Relaxed structures from a DFT study of LiTaO3 (R3c); LiNbO3-type structure, in compression along [2-1-10]

They can include metastable forms, forms that only their symmetry keeps from distorting, and reference structures, such as a clean host or a free molecule. Many lattices were held, and may come from another functional.

The crystal (LiTaO3), relaxed in r2SCAN with its compressive strain held at 0.8% and its other strains free:
{"group": "Cc", "cell": {"a": 8.906, "b": 5.095, "c": 5.484, "beta": 122.82}, "sites": [["Li", "4a", 0.0293, 0.2497, 0.8391], ["O", "4a", 0.1659, 0.0555, 0.695], ["O", "4a", 0.2921, 0.4283, 0.1956], ["O", "4a", 0.4872, 0.1236, 0.6959], ["Ta", "4a", 0.2465, 0.2493, 0.4874]]}

The crystal (LiTaO3), relaxed in r2SCAN with its compressive strain held at 2% and its other strains free:
{"group": "Cc", "cell": {"a": 8.925, "b": 5.033, "c": 5.503, "beta": 122.82}, "sites": [["Li", "4a", 0.0298, 0.2482, 0.8415], ["O", "4a", 0.1642, 0.0564, 0.6929], ["O", "4a", 0.2924, 0.4268, 0.1956], ["O", "4a", 0.487, 0.1215, 0.6959], ["Ta", "4a", 0.2476, 0.2481, 0.4871]]}

The crystal (LiTaO3), relaxed in r2SCAN with its compressive strain held at 4% and its other strains free:
{"group": "Cc", "cell": {"a": 8.965, "b": 4.93, "c": 5.532, "beta": 122.81}, "sites": [["Li", "4a", 0.03, 0.2468, 0.8451], ["O", "4a", 0.162, 0.0589, 0.6904], ["O", "4a", 0.2928, 0.4236, 0.195], ["O", "4a", 0.4868, 0.1188, 0.6957], ["Ta", "4a", 0.2494, 0.246, 0.4868]]}

The crystal (LiTaO3), relaxed in r2SCAN with its compressive strain held at 6% and its other strains free:
{"group": "Cc", "cell": {"a": 9.011, "b": 4.828, "c": 5.56, "beta": 122.76}, "sites": [["Li", "4a", 0.0304, 0.245, 0.8498], ["O", "4a", 0.1597, 0.0617, 0.6879], ["O", "4a", 0.2931, 0.4205, 0.1941], ["O", "4a", 0.4865, 0.1164, 0.6947], ["Ta", "4a", 0.2514, 0.2436, 0.4865]]}

The crystal (LiTaO3), relaxed in r2SCAN with its compressive strain held at 8% and its other strains free:
{"group": "Cc", "cell": {"a": 9.068, "b": 4.725, "c": 5.584, "beta": 122.68}, "sites": [["Li", "4a", 0.0301, 0.243, 0.8542], ["O", "4a", 0.1578, 0.0653, 0.686], ["O", "4a", 0.2934, 0.4174, 0.1933], ["O", "4a", 0.4863, 0.1146, 0.6933], ["Ta", "4a", 0.2534, 0.2408, 0.4862]]}

The crystal (LiTaO3), relaxed in r2SCAN with its compressive strain held at 10% and its other strains free:
{"group": "Cc", "cell": {"a": 9.132, "b": 4.622, "c": 5.609, "beta": 122.59}, "sites": [["Li", "4a", 0.0297, 0.241, 0.8585], ["O", "4a", 0.1561, 0.0692, 0.6843], ["O", "4a", 0.2939, 0.4139, 0.1926], ["O", "4a", 0.486, 0.1132, 0.6918], ["Ta", "4a", 0.2552, 0.2378, 0.4858]]}

The crystal (LiTaO3), relaxed in r2SCAN with its compressive strain held at 12% and its other strains free:
{"group": "Cc", "cell": {"a": 9.214, "b": 4.519, "c": 5.629, "beta": 122.42}, "sites": [["Li", "4a", 0.0288, 0.239, 0.8636], ["O", "4a", 0.1549, 0.0741, 0.6831], ["O", "4a", 0.2941, 0.4096, 0.1907], ["O", "4a", 0.4857, 0.1129, 0.6899], ["Ta", "4a", 0.2575, 0.2339, 0.4857]]}

The crystal (LiTaO3), relaxed in r2SCAN with its compressive strain held at 14% and its other strains free:
{"group": "Cc", "cell": {"a": 9.316, "b": 4.417, "c": 5.648, "beta": 122.22}, "sites": [["Li", "4a", 0.0277, 0.2373, 0.8681], ["O", "4a", 0.1541, 0.0794, 0.6822], ["O", "4a", 0.2944, 0.4047, 0.1888], ["O", "4a", 0.4851, 0.1131, 0.688], ["Ta", "4a", 0.2597, 0.2293, 0.4859]]}

The crystal (LiTaO3), relaxed in r2SCAN with its compressive strain held at 18% and its other strains free:
{"group": "Cc", "cell": {"a": 9.666, "b": 4.211, "c": 5.649, "beta": 121.12}, "sites": [["Li", "4a", 0.0252, 0.2309, 0.8751], ["O", "4a", 0.1535, 0.0911, 0.6823], ["O", "4a", 0.2947, 0.3895, 0.1815], ["O", "4a", 0.4811, 0.1152, 0.6829], ["Ta", "4a", 0.2665, 0.2138, 0.4912]]}

The crystal (LiTaO3), relaxed in r2SCAN with its compressive strain held at 17% and its other strains free:
{"group": "Cc", "cell": {"a": 9.545, "b": 4.263, "c": 5.658, "beta": 121.64}, "sites": [["Li", "4a", 0.0259, 0.2336, 0.8737], ["O", "4a", 0.1533, 0.088, 0.6815], ["O", "4a", 0.2945, 0.3948, 0.1842], ["O", "4a", 0.4829, 0.1144, 0.6847], ["Ta", "4a", 0.2644, 0.219, 0.4889]]}

The crystal (LiTaO3), relaxed in r2SCAN with its compressive strain held at 16% and its other strains free:
{"group": "Cc", "cell": {"a": 9.467, "b": 4.314, "c": 5.652, "beta": 121.79}, "sites": [["Li", "4a", 0.0266, 0.234, 0.8708], ["O", "4a", 0.1535, 0.0849, 0.682], ["O", "4a", 0.2944, 0.3987, 0.1863], ["O", "4a", 0.4835, 0.1136, 0.6859], ["Ta", "4a", 0.263, 0.2226, 0.4881]]}

The crystal (LiTaO3), relaxed in r2SCAN with its compressive strain held at 15.41% and its other strains free:
{"group": "Cc", "cell": {"a": 9.42, "b": 4.344, "c": 5.652, "beta": 121.91}, "sites": [["Li", "4a", 0.0268, 0.2347, 0.8699], ["O", "4a", 0.1536, 0.0831, 0.6819], ["O", "4a", 0.2945, 0.4008, 0.1873], ["O", "4a", 0.484, 0.1131, 0.6865], ["Ta", "4a", 0.2621, 0.2246, 0.4874]]}

The crystal (LiTaO3), relaxed in PBEsol with its compressive strain held at 0.8% and its other strains free:
{"group": "Cc", "cell": {"a": 8.915, "b": 5.101, "c": 5.48, "beta": 122.89}, "sites": [["Li", "4a", 0.029, 0.2497, 0.838], ["O", "4a", 0.1666, 0.0548, 0.6956], ["O", "4a", 0.2917, 0.4288, 0.1963], ["O", "4a", 0.4875, 0.1247, 0.6967], ["Ta", "4a", 0.2461, 0.2494, 0.4865]]}

The crystal (LiTaO3), relaxed in PBEsol with its compressive strain held at 2% and its other strains free:
{"group": "Cc", "cell": {"a": 8.934, "b": 5.04, "c": 5.499, "beta": 122.9}, "sites": [["Li", "4a", 0.0293, 0.2487, 0.8399], ["O", "4a", 0.1649, 0.0561, 0.6938], ["O", "4a", 0.2921, 0.4271, 0.1963], ["O", "4a", 0.4874, 0.1227, 0.6967], ["Ta", "4a", 0.2473, 0.2481, 0.4863]]}

The crystal (LiTaO3), relaxed in PBEsol with its compressive strain held at 4% and its other strains free:
{"group": "Cc", "cell": {"a": 8.971, "b": 4.937, "c": 5.528, "beta": 122.9}, "sites": [["Li", "4a", 0.0297, 0.2468, 0.8435], ["O", "4a", 0.1623, 0.0584, 0.6908], ["O", "4a", 0.2926, 0.4242, 0.1959], ["O", "4a", 0.4872, 0.1196, 0.6968], ["Ta", "4a", 0.2491, 0.246, 0.486]]}

The crystal (LiTaO3), relaxed in PBEsol with its compressive strain held at 6% and its other strains free:
{"group": "Cc", "cell": {"a": 9.014, "b": 4.834, "c": 5.555, "beta": 122.83}, "sites": [["Li", "4a", 0.03, 0.2449, 0.8485], ["O", "4a", 0.16, 0.0619, 0.6886], ["O", "4a", 0.2928, 0.4207, 0.1945], ["O", "4a", 0.4871, 0.1176, 0.6957], ["Ta", "4a", 0.251, 0.2436, 0.4857]]}

The crystal (LiTaO3), relaxed in PBEsol with its compressive strain held at 8% and its other strains free:
{"group": "Cc", "cell": {"a": 9.063, "b": 4.731, "c": 5.579, "beta": 122.74}, "sites": [["Li", "4a", 0.03, 0.2433, 0.8537], ["O", "4a", 0.1579, 0.0659, 0.6865], ["O", "4a", 0.293, 0.4172, 0.1931], ["O", "4a", 0.4871, 0.1159, 0.6943], ["Ta", "4a", 0.253, 0.2408, 0.4854]]}

The crystal (LiTaO3), relaxed in PBEsol with its compressive strain held at 10% and its other strains free:
{"group": "Cc", "cell": {"a": 9.126, "b": 4.628, "c": 5.602, "beta": 122.64}, "sites": [["Li", "4a", 0.0296, 0.2419, 0.8588], ["O", "4a", 0.1562, 0.0704, 0.6849], ["O", "4a", 0.2932, 0.4135, 0.1917], ["O", "4a", 0.487, 0.1148, 0.6926], ["Ta", "4a", 0.255, 0.2375, 0.4851]]}

The crystal (LiTaO3), relaxed in PBEsol with its compressive strain held at 12% and its other strains free:
{"group": "Cc", "cell": {"a": 9.211, "b": 4.525, "c": 5.624, "beta": 122.5}, "sites": [["Li", "4a", 0.0286, 0.2407, 0.8637], ["O", "4a", 0.1549, 0.0755, 0.6836], ["O", "4a", 0.2933, 0.4097, 0.1903], ["O", "4a", 0.4869, 0.1147, 0.6906], ["Ta", "4a", 0.2573, 0.2333, 0.4848]]}

The crystal (LiTaO3), relaxed in PBEsol with its compressive strain held at 14% and its other strains free:
{"group": "Cc", "cell": {"a": 9.307, "b": 4.423, "c": 5.641, "beta": 122.32}, "sites": [["Li", "4a", 0.0276, 0.2389, 0.8679], ["O", "4a", 0.1538, 0.0807, 0.6825], ["O", "4a", 0.2936, 0.4045, 0.1882], ["O", "4a", 0.4864, 0.1149, 0.6891], ["Ta", "4a", 0.2595, 0.2287, 0.4853]]}

The crystal (LiTaO3), relaxed in PBEsol with its compressive strain held at 18% and its other strains free:
{"group": "Cc", "cell": {"a": 9.593, "b": 4.217, "c": 5.647, "beta": 121.45}, "sites": [["Li", "4a", 0.0249, 0.2318, 0.8738], ["O", "4a", 0.153, 0.0946, 0.6831], ["O", "4a", 0.2937, 0.3871, 0.1795], ["O", "4a", 0.4842, 0.1198, 0.6863], ["Ta", "4a", 0.2652, 0.2141, 0.4903]]}

The crystal (LiTaO3), relaxed in PBEsol with its compressive strain held at 17% and its other strains free:
{"group": "Cc", "cell": {"a": 9.499, "b": 4.268, "c": 5.651, "beta": 121.78}, "sites": [["Li", "4a", 0.0258, 0.234, 0.8729], ["O", "4a", 0.1529, 0.0905, 0.6823], ["O", "4a", 0.2937, 0.393, 0.1827], ["O", "4a", 0.485, 0.1175, 0.687], ["Ta", "4a", 0.2635, 0.2189, 0.4882]]}

The crystal (LiTaO3), relaxed in PBEsol with its compressive strain held at 16% and its other strains free:
{"group": "Cc", "cell": {"a": 9.429, "b": 4.32, "c": 5.647, "beta": 121.95}, "sites": [["Li", "4a", 0.0265, 0.2357, 0.871], ["O", "4a", 0.1531, 0.0874, 0.6824], ["O", "4a", 0.2936, 0.3973, 0.1847], ["O", "4a", 0.4855, 0.1164, 0.6877], ["Ta", "4a", 0.2622, 0.2224, 0.4871]]}

The crystal (LiTaO3), relaxed in RPBE with its compressive strain held at 0.8% and its other strains free:
{"group": "Cc", "cell": {"a": 9.1, "b": 5.205, "c": 5.585, "beta": 122.88}, "sites": [["Li", "4a", 0.0292, 0.2497, 0.8384], ["O", "4a", 0.1696, 0.0528, 0.6938], ["O", "4a", 0.2888, 0.4338, 0.1952], ["O", "4a", 0.4856, 0.1304, 0.6952], ["Ta", "4a", 0.2477, 0.2491, 0.4904]]}

The crystal (LiTaO3), relaxed in RPBE with its compressive strain held at 2% and its other strains free:
{"group": "Cc", "cell": {"a": 9.124, "b": 5.142, "c": 5.598, "beta": 122.84}, "sites": [["Li", "4a", 0.0292, 0.2486, 0.839], ["O", "4a", 0.168, 0.0533, 0.6922], ["O", "4a", 0.2893, 0.4323, 0.1957], ["O", "4a", 0.4852, 0.1278, 0.6959], ["Ta", "4a", 0.2492, 0.2476, 0.4902]]}

The crystal (LiTaO3), relaxed in RPBE with its compressive strain held at 4% and its other strains free:
{"group": "Cc", "cell": {"a": 9.164, "b": 5.037, "c": 5.619, "beta": 122.71}, "sites": [["Li", "4a", 0.0295, 0.2462, 0.8414], ["O", "4a", 0.1653, 0.0549, 0.6896], ["O", "4a", 0.2901, 0.4295, 0.1959], ["O", "4a", 0.4845, 0.1236, 0.6961], ["Ta", "4a", 0.2516, 0.2451, 0.4901]]}

The crystal (LiTaO3), relaxed in RPBE with its compressive strain held at 6% and its other strains free:
{"group": "Cc", "cell": {"a": 9.224, "b": 4.932, "c": 5.639, "beta": 122.53}, "sites": [["Li", "4a", 0.0294, 0.2435, 0.8451], ["O", "4a", 0.1629, 0.057, 0.6871], ["O", "4a", 0.2908, 0.427, 0.1961], ["O", "4a", 0.4837, 0.1201, 0.6948], ["Ta", "4a", 0.2542, 0.2422, 0.4899]]}

The crystal (LiTaO3), relaxed in RPBE with its compressive strain held at 8% and its other strains free:
{"group": "Cc", "cell": {"a": 9.295, "b": 4.828, "c": 5.659, "beta": 122.31}, "sites": [["Li", "4a", 0.0292, 0.2408, 0.8498], ["O", "4a", 0.1609, 0.0595, 0.6848], ["O", "4a", 0.2915, 0.4246, 0.1961], ["O", "4a", 0.4828, 0.1169, 0.6929], ["Ta", "4a", 0.2567, 0.2391, 0.4895]]}

The crystal (LiTaO3), relaxed in RPBE with its compressive strain held at 10% and its other strains free:
{"group": "Cc", "cell": {"a": 9.384, "b": 4.723, "c": 5.677, "beta": 122.05}, "sites": [["Li", "4a", 0.0287, 0.2378, 0.8546], ["O", "4a", 0.1591, 0.0623, 0.6828], ["O", "4a", 0.2923, 0.4221, 0.196], ["O", "4a", 0.4816, 0.1137, 0.6903], ["Ta", "4a", 0.2593, 0.2355, 0.4893]]}

The crystal (LiTaO3), relaxed in RPBE with its compressive strain held at 14% and its other strains free:
{"group": "Cc", "cell": {"a": 10.242, "b": 4.513, "c": 5.641, "beta": 117.23}, "sites": [["Li", "4a", 0.0213, 0.2076, 0.8568], ["O", "4a", 0.1601, 0.0479, 0.6784], ["O", "4a", 0.3043, 0.4438, 0.2249], ["O", "4a", 0.4601, 0.0717, 0.6552], ["Ta", "4a", 0.2752, 0.2138, 0.4977]]}

The crystal (LiTaO3), relaxed in RPBE with its compressive strain held at 13% and its other strains free:
{"group": "Cc", "cell": {"a": 9.688, "b": 4.565, "c": 5.666, "beta": 120.44}, "sites": [["Li", "4a", 0.0258, 0.227, 0.8581], ["O", "4a", 0.1578, 0.0652, 0.6819], ["O", "4a", 0.2954, 0.4215, 0.2], ["O", "4a", 0.4753, 0.1038, 0.681], ["Ta", "4a", 0.2667, 0.2256, 0.4921]]}

The crystal (LiTaO3), relaxed in RPBE with its compressive strain held at 12% and its other strains free:
{"group": "Cc", "cell": {"a": 9.549, "b": 4.618, "c": 5.678, "beta": 121.26}, "sites": [["Li", "4a", 0.0271, 0.2318, 0.8572], ["O", "4a", 0.1579, 0.0646, 0.6815], ["O", "4a", 0.2939, 0.4211, 0.1979], ["O", "4a", 0.4784, 0.1084, 0.6856], ["Ta", "4a", 0.2636, 0.2298, 0.4908]]}
